Relaxed surfaces of AuTe5La6 (P-3m1)

Miller indices refer to the conventional cell with roughly a = 4.5 Å, c = 23.0 Å. A slab's termination, or an adsorbate's site, needn't be the most stable one. Unless it was free, the lattice is the bulk crystal's, which may come from another functional.

A (01-14) slab with H added as an adsorbate (Au6HLa36Te30), relaxed in RPBE with the first 48 atoms held:
73
Lattice="9.1256 0 0 0 27.9386 0 0 0 22.3338" pbc="T T F"
Te 2.281 2.623 6.321
Te 6.844 2.623 6.321
Te 2.281 7.28 6.397
Te 6.844 7.28 6.397
Te 2.281 25.881 6.352
Te 6.844 25.881 6.352
Te 2.281 11.94 6.483
Te 6.844 11.94 6.483
Te 2.281 16.612 6.585
Te 6.844 16.612 6.585
La 0 0.293 6.688
La 4.563 0.293 6.688
La 0 4.948 6.769
La 4.563 4.948 6.769
La 0 9.599 6.853
La 4.563 9.599 6.853
La 0 14.267 6.932
La 4.563 14.267 6.932
La 0 23.468 6.934
La 4.563 23.468 6.934
La 0 18.998 6.957
La 4.563 18.998 6.957
Au 2.281 21.2 6.957
Au 6.844 21.2 6.957
Te 0 0.161 9.766
Te 4.563 0.161 9.766
La 2.281 2.515 9.784
La 6.844 2.515 9.784
Te 0 4.842 9.838
Te 4.563 4.842 9.838
La 2.281 25.669 9.813
La 6.844 25.669 9.813
La 2.281 7.179 9.872
La 6.844 7.179 9.872
Te 0 9.498 9.917
Te 4.563 9.498 9.917
Au 0 23.468 9.917
Au 4.563 23.468 9.917
La 2.281 11.818 9.962
La 6.844 11.818 9.962
Te 0 14.154 9.996
Te 4.563 14.154 9.996
La 2.281 21.266 10.021
La 6.844 21.266 10.021
La 2.281 16.481 10.05
La 6.844 16.481 10.05
Te 0 18.836 10.068
Te 4.563 18.836 10.068
La 4.565 0.066 12.879
La 0.001 4.739 12.905
La 4.563 4.706 12.902
La 4.567 23.402 12.88
Au 2.435 25.721 12.864
Au 6.699 25.721 12.863
La 0.003 27.766 12.934
La 0 9.397 12.987
La 4.563 9.399 12.987
La 0.002 23.617 13
La 0.001 14.056 13.068
La 4.564 14.053 13.068
La 0.002 18.703 13.148
La 4.565 18.725 13.148
Te 2.247 2.366 13.233
Te 6.882 2.367 13.233
Te 2.288 7.053 13.343
Te 6.838 7.053 13.343
Te 2.281 11.718 13.435
Te 6.846 11.718 13.435
Te 2.287 16.382 13.507
Te 6.841 16.382 13.507
Te 2.259 21.067 13.483
Te 6.872 21.066 13.483
H 9.103 25.73 14.017

A (01-14) slab with H added as an adsorbate (Au6HLa36Te30), relaxed in RPBE with the first 48 atoms held:
73
Lattice="9.1256 0 0 0 27.9386 0 0 0 22.3338" pbc="T T F"
Te 2.281 2.623 6.321
Te 6.844 2.623 6.321
Te 2.281 7.28 6.397
Te 6.844 7.28 6.397
Te 2.281 25.881 6.352
Te 6.844 25.881 6.352
Te 2.281 11.94 6.483
Te 6.844 11.94 6.483
Te 2.281 16.612 6.585
Te 6.844 16.612 6.585
La 0 0.293 6.688
La 4.563 0.293 6.688
La 0 4.948 6.769
La 4.563 4.948 6.769
La 0 9.599 6.853
La 4.563 9.599 6.853
La 0 14.267 6.932
La 4.563 14.267 6.932
La 0 23.468 6.934
La 4.563 23.468 6.934
La 0 18.998 6.957
La 4.563 18.998 6.957
Au 2.281 21.2 6.957
Au 6.844 21.2 6.957
Te 0 0.161 9.766
Te 4.563 0.161 9.766
La 2.281 2.515 9.784
La 6.844 2.515 9.784
Te 0 4.842 9.838
Te 4.563 4.842 9.838
La 2.281 25.669 9.813
La 6.844 25.669 9.813
La 2.281 7.179 9.872
La 6.844 7.179 9.872
Te 0 9.498 9.917
Te 4.563 9.498 9.917
Au 0 23.468 9.917
Au 4.563 23.468 9.917
La 2.281 11.818 9.962
La 6.844 11.818 9.962
Te 0 14.154 9.996
Te 4.563 14.154 9.996
La 2.281 21.266 10.021
La 6.844 21.266 10.021
La 2.281 16.481 10.05
La 6.844 16.481 10.05
Te 0 18.836 10.068
Te 4.563 18.836 10.068
La 4.547 4.711 12.902
La 9.114 4.722 12.904
La 4.522 23.505 12.876
Au 6.775 25.709 12.863
La 4.534 27.885 12.881
La 9.086 27.877 12.907
La 4.555 9.395 12.987
La 9.116 9.395 12.987
La 9.091 23.509 12.973
Au 2.277 25.731 12.954
La 4.554 14.053 13.068
La 9.118 14.053 13.068
La 4.553 18.721 13.148
La 9.113 18.715 13.147
Te 2.259 2.351 13.227
Te 6.829 2.368 13.237
Te 2.273 7.049 13.344
Te 6.833 7.047 13.343
Te 2.273 11.717 13.435
Te 6.836 11.717 13.435
Te 2.273 16.384 13.507
Te 6.835 16.383 13.507
Te 2.262 21.072 13.484
Te 6.828 21.067 13.482
H 0.412 25.731 13.841

A (01-14) slab with H added as an adsorbate (Au6HLa36Te30), relaxed in RPBE with the first 48 atoms held:
73
Lattice="9.1256 0 0 0 27.9386 0 0 0 22.3338" pbc="T T F"
Te 2.281 2.623 6.321
Te 6.844 2.623 6.321
Te 2.281 7.28 6.397
Te 6.844 7.28 6.397
Te 2.281 25.881 6.352
Te 6.844 25.881 6.352
Te 2.281 11.94 6.483
Te 6.844 11.94 6.483
Te 2.281 16.612 6.585
Te 6.844 16.612 6.585
La 0 0.293 6.688
La 4.563 0.293 6.688
La 0 4.948 6.769
La 4.563 4.948 6.769
La 0 9.599 6.853
La 4.563 9.599 6.853
La 0 14.267 6.932
La 4.563 14.267 6.932
La 0 23.468 6.934
La 4.563 23.468 6.934
La 0 18.998 6.957
La 4.563 18.998 6.957
Au 2.281 21.2 6.957
Au 6.844 21.2 6.957
Te 0 0.161 9.766
Te 4.563 0.161 9.766
La 2.281 2.515 9.784
La 6.844 2.515 9.784
Te 0 4.842 9.838
Te 4.563 4.842 9.838
La 2.281 25.669 9.813
La 6.844 25.669 9.813
La 2.281 7.179 9.872
La 6.844 7.179 9.872
Te 0 9.498 9.917
Te 4.563 9.498 9.917
Au 0 23.468 9.917
Au 4.563 23.468 9.917
La 2.281 11.818 9.962
La 6.844 11.818 9.962
Te 0 14.154 9.996
Te 4.563 14.154 9.996
La 2.281 21.266 10.021
La 6.844 21.266 10.021
La 2.281 16.481 10.05
La 6.844 16.481 10.05
Te 0 18.836 10.068
Te 4.563 18.836 10.068
La 0 0.011 12.882
La 4.563 0.011 12.88
La 0 4.731 12.905
La 4.563 4.731 12.905
La 0 23.487 12.903
La 4.563 23.509 12.897
Au 2.274 25.763 12.878
Au 6.852 25.763 12.878
La 0 9.389 12.988
La 4.563 9.398 12.988
La 0 14.048 13.073
La 4.563 14.021 13.064
Te 2.281 2.392 13.246
Te 6.844 2.392 13.246
La 4.563 18.72 13.164
Te 2.283 7.056 13.342
Te 6.843 7.056 13.342
Te 2.274 11.705 13.429
Te 6.851 11.705 13.429
Te 2.323 21.109 13.446
Te 6.803 21.109 13.446
Te 2.309 16.352 13.455
Te 6.817 16.352 13.455
La 0 18.734 13.475
H 0 18.594 15.593
